Relaxed structures: BiAl0.75Sc0.25O3/NaSbO3 on LaAlO3(001)

Each layer is strained to the substrate's lattice, and an alloy is one ordered cell. In a superlattice, the layers' middles were held while the interfaces relaxed.

A superlattice of the two layers (Al8Bi11Na13O72Sb13Sc3), relaxed in r2SCAN:
120
Lattice="5.363 0 0 0 5.363 0 0.0017 0.0346 46.5281" pbc="T T T"
O 3.847 1.164 0.329
O 4.224 3.884 0.307
O 0.396 0.123 1.929
O 2.319 2.742 1.864
Bi 2.673 5.211 1.903
Bi 5.326 2.386 1.952
O 3.855 1.058 3.577
O 4.362 3.832 3.704
Al 5.353 0.007 3.92
Sc 2.695 2.699 3.945
O 1 1.555 4.163
O 1.523 4.352 4.222
Bi 2.618 0.169 5.942
Bi 0.007 2.921 5.856
O 4.969 5.287 5.9
O 3.067 2.636 5.972
O 1.162 1.514 7.502
O 1.527 4.221 7.508
Al 0.001 0.013 7.799
Al 2.682 2.694 7.799
O 3.837 1.167 8.09
O 4.203 3.875 8.096
O 2.293 2.749 9.64
O 0.404 0.11 9.71
Bi 5.352 2.476 9.738
Bi 2.741 5.224 9.676
O 3.842 1.042 11.369
O 4.377 3.832 11.443
Al 0.001 0.019 11.699
Sc 2.682 2.7 11.699
O 0.988 1.569 11.954
O 1.523 4.359 12.028
Bi 2.624 0.177 13.721
Bi 0.012 2.925 13.659
O 4.96 5.29 13.688
O 3.072 2.652 13.757
O 1.152 1.53 15.298
O 1.516 4.227 15.287
Al 5.354 0.015 15.574
Al 2.687 2.716 15.588
O 3.832 1.175 15.867
O 4.19 3.895 15.863
O 2.309 2.745 17.414
O 0.394 0.126 17.464
Bi 0.011 2.46 17.488
Bi 2.741 5.255 17.465
O 3.865 1.077 19.082
O 4.36 3.86 19.274
Al 0.014 0.053 19.42
Sc 2.674 2.706 19.477
O 0.969 1.595 19.628
O 1.461 4.324 19.769
Bi 0.054 3.022 21.167
Na 2.648 0.197 21.292
O 3.076 2.577 21.531
O 4.949 5.327 21.496
O 1.625 4.323 23.039
O 1.076 1.657 23.122
Sb 5.361 0.05 23.424
Sb 2.708 2.712 23.452
O 3.765 1.117 23.838
O 4.327 3.783 23.771
O 0.492 0.154 25.342
Na 5.342 2.502 25.361
O 2.217 2.874 25.352
Na 2.728 5.187 25.37
O 3.76 1.119 26.915
O 4.306 3.798 26.913
Sb 0.012 0.039 27.26
Sb 2.692 2.723 27.268
O 1.073 1.652 27.601
O 1.629 4.332 27.616
Na 2.655 0.252 29.188
O 3.158 2.588 29.179
Na 0.041 2.933 29.182
O 4.901 5.273 29.174
O 1.061 1.648 30.754
O 1.624 4.33 30.754
Sb 0.002 0.035 31.094
Sb 2.683 2.716 31.094
O 3.743 1.102 31.434
O 4.305 3.784 31.434
O 0.459 0.16 33.023
Na 5.332 2.507 33.023
O 2.226 2.842 33.023
Na 2.716 5.189 33.023
O 3.743 1.102 34.613
O 4.305 3.784 34.613
Sb 0.002 0.035 34.952
Sb 2.683 2.716 34.952
O 1.061 1.648 35.292
O 1.624 4.33 35.292
Na 2.65 0.244 36.882
O 3.14 2.591 36.882
Na 0.035 2.925 36.882
O 4.908 5.272 36.882
O 1.061 1.639 38.457
O 1.617 4.324 38.453
Sb 0.001 0.029 38.815
Sb 2.678 2.712 38.796
O 3.741 1.102 39.144
O 4.298 3.78 39.144
O 0.46 0.151 40.741
Na 5.318 2.488 40.728
O 2.199 2.843 40.705
Na 2.713 5.181 40.723
O 3.739 1.097 42.293
O 4.293 3.775 42.299
Sb 2.674 2.703 42.606
Sb 5.355 5.385 42.686
O 1.069 1.641 42.992
O 1.624 4.306 43
O 3.149 2.567 44.535
Na 2.67 0.202 44.569
Na 0.032 2.91 44.583
O 4.953 5.282 44.587
O 1.045 1.647 46.297
O 1.605 4.389 46.299
Sb 2.661 2.748 46.388
Al 0.018 5.395 46.355
